Relaxed surfaces of LaRh5As2 (Immm)

Miller indices refer to the conventional cell with roughly a = 4.0 Å, b = 7.0 Å, c = 9.8 Å. A slab's termination, or an adsorbate's site, needn't be the most stable one. Unless it was free, the lattice is the bulk crystal's, which may come from another functional.

A (103) slab (8 As, 4 La and 20 Rh atoms), relaxed in r2SCAN:
32
Lattice="6.9609 0 0 -3.4805 7.6727 0 0 0 24.5151" pbc="T T F"
As 3.48 1.613 7.772
Rh 2.157 3.612 8.498
Rh 4.804 3.612 8.498
La 0 6.06 8.552
Rh 3.48 6.212 8.576
Rh 1.433 0.82 8.749
Rh 5.528 0.82 8.749
As 0 2.872 9.033
As 3.48 4.683 10.3
Rh -2.095 6.787 10.844
Rh 2.095 6.787 10.844
Rh 0 1.597 11.016
La 3.48 1.551 10.982
Rh -1.354 3.996 11.156
Rh 1.354 3.996 11.156
As 0 6.095 11.702
As 0 0.053 12.813
Rh 1.354 2.153 13.359
Rh 5.607 2.153 13.359
Rh 0 4.551 13.499
La 3.48 4.598 13.533
Rh -1.385 7.034 13.672
Rh 1.385 7.034 13.672
As 3.48 1.465 14.215
As 0 3.276 15.482
Rh -1.433 5.328 15.766
Rh 1.433 5.328 15.766
Rh 0 7.609 15.939
La 0 0.089 15.963
Rh 2.157 2.536 16.017
Rh 4.804 2.536 16.017
As 3.48 4.535 16.743

A (103) slab with C added as an adsorbate (8 As, 1 C, 4 La and 20 Rh atoms), relaxed in r2SCAN with the first 16 atoms held:
33
Lattice="6.9609 0 0 -3.4805 7.6727 0 0 0 24.5151" pbc="T T F"
As 3.48 1.613 6.522
Rh 2.157 3.612 7.248
Rh 4.804 3.612 7.248
La 0 6.06 7.302
Rh 3.48 6.212 7.326
Rh 1.433 0.82 7.499
Rh 5.528 0.82 7.499
As 0 2.872 7.783
As 3.48 4.683 9.05
Rh -2.095 6.787 9.594
Rh 2.095 6.787 9.594
La 3.48 1.551 9.732
Rh 0 1.597 9.766
Rh -1.354 3.996 9.906
Rh 1.354 3.996 9.906
As 0 6.095 10.452
As 0 0.067 11.584
Rh 1.358 2.172 12.141
Rh 5.608 2.171 12.147
Rh 0.002 4.565 12.248
La 3.481 4.596 12.273
Rh -1.377 7.035 12.404
Rh 1.375 7.035 12.403
As 3.482 1.443 12.877
As -0.003 3.26 14.26
Rh -1.416 5.314 14.502
Rh 1.415 5.314 14.502
La -0.001 0.107 14.734
Rh -0.001 7.634 14.743
Rh 2.177 2.53 14.888
Rh 4.778 2.531 14.892
As 3.48 4.722 15.477
C 3.477 1.414 15.847

A (103) slab with C added as an adsorbate (8 As, 1 C, 4 La and 20 Rh atoms), relaxed in r2SCAN with the first 16 atoms held:
33
Lattice="6.9609 0 0 -3.4805 7.6727 0 0 0 24.5151" pbc="T T F"
As 3.48 1.613 6.522
Rh 2.157 3.612 7.248
Rh 4.804 3.612 7.248
La 0 6.06 7.302
Rh 3.48 6.212 7.326
Rh 1.433 0.82 7.499
Rh 5.528 0.82 7.499
As 0 2.872 7.783
As 3.48 4.683 9.05
Rh -2.095 6.787 9.594
Rh 2.095 6.787 9.594
La 3.48 1.551 9.732
Rh 0 1.597 9.766
Rh -1.354 3.996 9.906
Rh 1.354 3.996 9.906
As 0 6.095 10.452
As 0.002 0.071 11.591
Rh 1.459 2.17 12.103
Rh 5.705 2.147 12.163
Rh 0.134 4.566 12.25
La 3.489 4.598 12.263
Rh -1.391 7.035 12.401
Rh 1.371 7.025 12.418
As 3.555 1.421 12.922
As -0.206 3.305 14.211
Rh -1.607 5.344 14.478
Rh 1.227 5.362 14.583
Rh 4.574 2.667 14.712
Rh 3.137 0.014 14.814
La 6.634 0.096 14.819
Rh 1.93 2.527 14.926
As 3.293 4.643 15.498
C 2.021 0.979 15.884

A (103) slab with C added as an adsorbate (8 As, 1 C, 4 La and 20 Rh atoms), relaxed in r2SCAN with the first 16 atoms held:
33
Lattice="6.9609 0 0 -3.4805 7.6727 0 0 0 24.5151" pbc="T T F"
As 3.48 1.613 6.522
Rh 2.157 3.612 7.248
Rh 4.804 3.612 7.248
La 0 6.06 7.302
Rh 3.48 6.212 7.326
Rh 1.433 0.82 7.499
Rh 5.528 0.82 7.499
As 0 2.872 7.783
As 3.48 4.683 9.05
Rh -2.095 6.787 9.594
Rh 2.095 6.787 9.594
La 3.48 1.551 9.732
Rh 0 1.597 9.766
Rh -1.354 3.996 9.906
Rh 1.354 3.996 9.906
As 0 6.095 10.452
As 0.001 0.066 11.586
Rh 1.369 2.183 12.079
Rh 5.622 2.173 12.099
La 3.496 4.58 12.228
Rh 0.028 4.591 12.278
Rh -1.389 7.03 12.431
Rh 1.38 7.03 12.416
As 3.486 1.438 12.9
As -0.039 3.161 14.144
Rh 2.126 2.531 14.727
Rh 4.757 2.53 14.73
Rh -1.388 5.309 14.694
Rh 1.346 5.321 14.671
La 6.954 0.01 14.767
Rh 3.426 0.074 14.862
As 3.453 4.46 15.532
C -0.002 6.104 15.764

A (103) slab with CH3 added as an adsorbate (8 As, 1 C, 3 H, 4 La and 20 Rh atoms), relaxed in r2SCAN with the first 16 atoms held:
36
Lattice="6.9609 0 0 -3.4805 7.6727 0 0 0 24.5151" pbc="T T F"
As 3.48 1.613 6.522
Rh 2.157 3.612 7.248
Rh 4.804 3.612 7.248
La 0 6.06 7.302
Rh 3.48 6.212 7.326
Rh 1.433 0.82 7.499
Rh 5.528 0.82 7.499
As 0 2.872 7.783
As 3.48 4.683 9.05
Rh -2.095 6.787 9.594
Rh 2.095 6.787 9.594
La 3.48 1.551 9.732
Rh 0 1.597 9.766
Rh -1.354 3.996 9.906
Rh 1.354 3.996 9.906
As 0 6.095 10.452
As 6.92 0.063 11.574
Rh 1.359 2.166 12.144
Rh 5.614 2.153 12.105
Rh -0.01 4.556 12.245
La 3.458 4.617 12.266
Rh 1.332 7.03 12.42
Rh -1.414 7.051 12.408
As 3.485 1.463 12.961
As 0.012 3.255 14.235
Rh -1.44 5.32 14.475
Rh 1.427 5.283 14.505
La 0.001 0.103 14.725
Rh 4.772 2.599 14.717
Rh -0.05 7.655 14.744
Rh 2.114 2.452 14.933
As 3.48 4.576 15.462
C 2.337 0.858 16.493
H 3.164 0.134 16.749
H 1.429 0.352 16.869
H 2.536 1.683 17.188

A (103) slab with CH3 added as an adsorbate (8 As, 1 C, 3 H, 4 La and 20 Rh atoms), relaxed in r2SCAN with the first 16 atoms held:
36
Lattice="6.9609 0 0 -3.4805 7.6727 0 0 0 24.5151" pbc="T T F"
As 3.48 1.613 6.522
Rh 2.157 3.612 7.248
Rh 4.804 3.612 7.248
La 0 6.06 7.302
Rh 3.48 6.212 7.326
Rh 1.433 0.82 7.499
Rh 5.528 0.82 7.499
As 0 2.872 7.783
As 3.48 4.683 9.05
Rh -2.095 6.787 9.594
Rh 2.095 6.787 9.594
La 3.48 1.551 9.732
Rh 0 1.597 9.766
Rh -1.354 3.996 9.906
Rh 1.354 3.996 9.906
As 0 6.095 10.452
As 0.042 0.057 11.568
Rh 1.332 2.15 12.125
Rh 5.577 2.167 12.125
Rh -0.024 4.556 12.244
La 3.522 4.588 12.269
Rh -1.324 7.029 12.405
Rh 1.421 7.047 12.414
As 3.466 1.442 12.971
As 0.043 3.259 14.224
Rh -1.379 5.306 14.514
Rh 1.473 5.326 14.468
La 0.039 0.098 14.715
Rh 2.238 2.623 14.728
Rh 0.137 7.659 14.776
Rh 4.903 2.458 14.884
As 3.524 4.596 15.469
C 4.602 0.734 16.509
H 4.853 1.795 16.803
H 5.449 0.115 16.859
H 3.773 0.492 17.186
